Relaxed structures from a DFT study of the aqueous cleavage of the Si-N bond of Si(NHSiH3)(NH2)2-NHSiH3 (a cluster model of silicon nitride) by OH⁻; 3 further explicit waters

They can include metastable forms and fragments. Learned potentials proposed many of the starting structures.

The reactants' complex (19 H, 4 N, 4 O and 3 Si atoms, charge -1, singlet), relaxed in B3LYP-D4 in a continuum of water:
30
pbc="F F F"
N 0.182 0.376 2.223
Si -0.307 1.153 0.76
N -1.386 2.401 1.232
N -1.211 0.225 -0.37
Si -2.925 0.06 -0.449
N 1.163 1.543 -0.084
Si 1.262 1.956 -1.769
O 2.854 -0.962 0.142
O -0.46 -2.472 1.938
O 1.176 -2.986 -0.076
O 0 -1.944 -2.116
H 1.174 0.239 2.407
H -0.309 0.598 3.087
H -1.871 2.957 0.531
H -1.179 2.965 2.054
H -0.706 -0.471 -0.936
H -3.238 -0.98 -1.462
H -3.598 1.323 -0.855
H -3.535 -0.351 0.846
H 1.875 1.997 0.491
H 0.172 2.87 -2.202
H 2.565 2.629 -1.995
H 1.194 0.747 -2.626
H 2.238 -1.759 0.064
H 2.272 -0.184 0.041
H -0.296 -1.508 2.049
H 1.57 -3.862 -0.189
H 0.676 -1.429 -2.578
H 0.494 -2.399 -1.342
H 0.156 -2.73 1.185

The products' complex (19 H, 4 N, 4 O and 3 Si atoms, charge -1, singlet), relaxed in B3LYP-D4 in a continuum of water:
30
pbc="F F F"
N 2.202 1.692 0.278
Si 0.49 1.322 0.173
N -0.606 2.589 0.694
N 0.287 0.103 1.4
Si -1.095 -0.444 2.27
N 1.111 -1.844 -1.551
Si 0.224 -3.057 -0.694
O 0.156 0.914 -1.331
O -2.209 0.082 -1.945
O 3.429 -0.854 -0.164
O -3.249 1.73 0.074
H 2.566 2.288 -0.466
H 2.533 2.061 1.171
H -0.632 3.411 0.089
H -0.498 2.913 1.656
H 1.086 -0.526 1.478
H -0.646 -1.438 3.279
H -2.128 -1.101 1.423
H -1.769 0.677 2.975
H 1.351 -2.075 -2.516
H 0.729 -4.382 -1.137
H -1.249 -3.026 -0.913
H 0.449 -2.921 0.766
H 0.744 -0.874 -1.517
H -1.267 0.415 -1.72
H -2.389 0.409 -2.838
H 3.067 0.053 0.012
H 2.692 -1.299 -0.651
H -2.36 2.051 0.376
H -3.016 1.13 -0.67

An intermediate (19 H, 4 N, 4 O and 3 Si atoms, charge -1, singlet), relaxed in B3LYP-D4 in a continuum of water:
30
pbc="F F F"
N 0.618 0.255 1.844
Si -0.671 -0.211 0.115
N -1.568 1.182 0.696
N -1.705 -0.595 -1.301
Si -1.218 -0.582 -2.939
N -0.843 -1.776 0.872
Si -1.552 -3.14 0.096
O 0.688 0.061 -0.805
O 4.073 0.509 1.357
O 2.432 1.871 -0.127
O 0.243 3.381 0.197
H 0.152 0.161 2.75
H 1.434 -0.36 1.863
H -2.487 1.317 0.277
H -1.631 1.356 1.698
H -2.709 -0.673 -1.146
H -0.767 0.742 -3.458
H -0.121 -1.542 -3.241
H -2.387 -0.982 -3.775
H -0.433 -1.959 1.785
H -0.904 -3.546 -1.179
H -1.389 -4.285 1.04
H -3.012 -3.02 -0.168
H 1.384 0.746 -0.525
H 3.445 1.07 0.78
H 4.397 1.116 2.038
H 1.092 2.861 0.07
H 2.9 2.156 -0.926
H -0.44 2.678 0.321
H 0.98 1.209 1.79

An intermediate (19 H, 4 N, 4 O and 3 Si atoms, charge -1, singlet), relaxed in B3LYP-D4 in a continuum of water:
30
pbc="F F F"
N 1.747 -0.735 0.662
Si -0.069 -0.368 0.457
N -0.08 -1.261 -1.084
N 0.272 1.366 0.484
Si -0.775 2.637 0.018
N -0.558 -1.174 1.956
Si 0.425 -1.849 3.187
O -1.829 0.037 0.079
O -2.946 0.171 -2.336
O 2.968 0.304 -1.581
O 0.443 0.55 -3.07
H 1.998 -1.724 0.712
H 2.207 -0.279 1.451
H -0.965 -1.693 -1.341
H 0.668 -1.939 -1.218
H 1.243 1.64 0.621
H -1.999 2.784 0.854
H -0.012 3.913 0.166
H -1.228 2.597 -1.403
H -2.348 0.345 0.833
H -0.471 -2.324 4.278
H 1.241 -3.02 2.755
H 1.385 -0.885 3.797
H -1.559 -1.233 2.138
H -2.534 0.138 -1.425
H -2.195 0.331 -2.927
H 2.211 0.479 -2.173
H 2.537 -0.086 -0.752
H 0.022 1.382 -2.804
H 0.199 -0.105 -2.338

An intermediate (19 H, 4 N, 4 O and 3 Si atoms, charge -1, singlet), relaxed in B3LYP-D4 in a continuum of water:
30
pbc="F F F"
N -1.941 0.237 -1.19
Si -0.193 0.426 -1.317
N 0.484 1.954 -1.816
N 0.802 -0.786 -0.558
Si 1.485 -2.172 -1.306
N -0.324 1.335 0.644
Si 1.124 2.139 1.286
O -0.03 -0.368 -2.856
O -2.429 -1.923 0.612
O -1.084 -0.659 2.503
O 1.439 -1.113 2.579
H -2.479 0.935 -0.679
H -2.414 0.048 -2.072
H 0.659 2.091 -2.808
H 0.203 2.833 -1.391
H 0.962 -0.76 0.448
H 0.496 -3.118 -1.893
H 2.48 -1.874 -2.371
H 2.21 -2.92 -0.239
H -1.085 2.02 0.598
H 1.068 2.158 2.769
H 1.13 3.535 0.792
H 2.347 1.436 0.854
H -0.463 0.075 -3.597
H -1.965 -1.496 1.396
H -2.288 -1.245 -0.096
H -1.503 -0.366 3.325
H -0.661 0.602 1.323
H 1.546 -2.066 2.449
H 0.423 -0.96 2.61

An intermediate (19 H, 4 N, 4 O and 3 Si atoms, charge -1, singlet), relaxed in B3LYP-D4 in a continuum of water:
30
pbc="F F F"
N 0.004 -2.189 0.971
Si -0.606 -0.935 -0.066
N -1.595 0.396 0.545
N 1.034 0.234 0.581
Si 2.665 -0.454 0.598
N 0.014 -0.737 -1.693
Si -0.459 -1.668 -3.058
O -1.125 2.673 -0.919
O 0.443 1.372 2.972
O -1.94 -1.942 -0.597
O 0.099 3.569 1.571
H 0.556 -1.984 1.798
H -0.605 -2.984 1.146
H -1.273 0.831 1.411
H -2.584 0.172 0.651
H 1.012 1.071 -0.011
H 2.899 -1.27 -0.613
H 3.669 0.638 0.641
H 2.801 -1.284 1.815
H 0.799 -0.114 -1.866
H 0.415 -1.254 -4.193
H -0.288 -3.136 -2.887
H -1.866 -1.446 -3.492
H -0.473 2.44 -1.596
H -0.275 3.286 0.713
H -0.336 1.064 3.457
H 0.796 0.609 1.557
H -2.628 -1.478 -1.092
H -1.343 1.802 -0.463
H 0.187 2.718 2.118
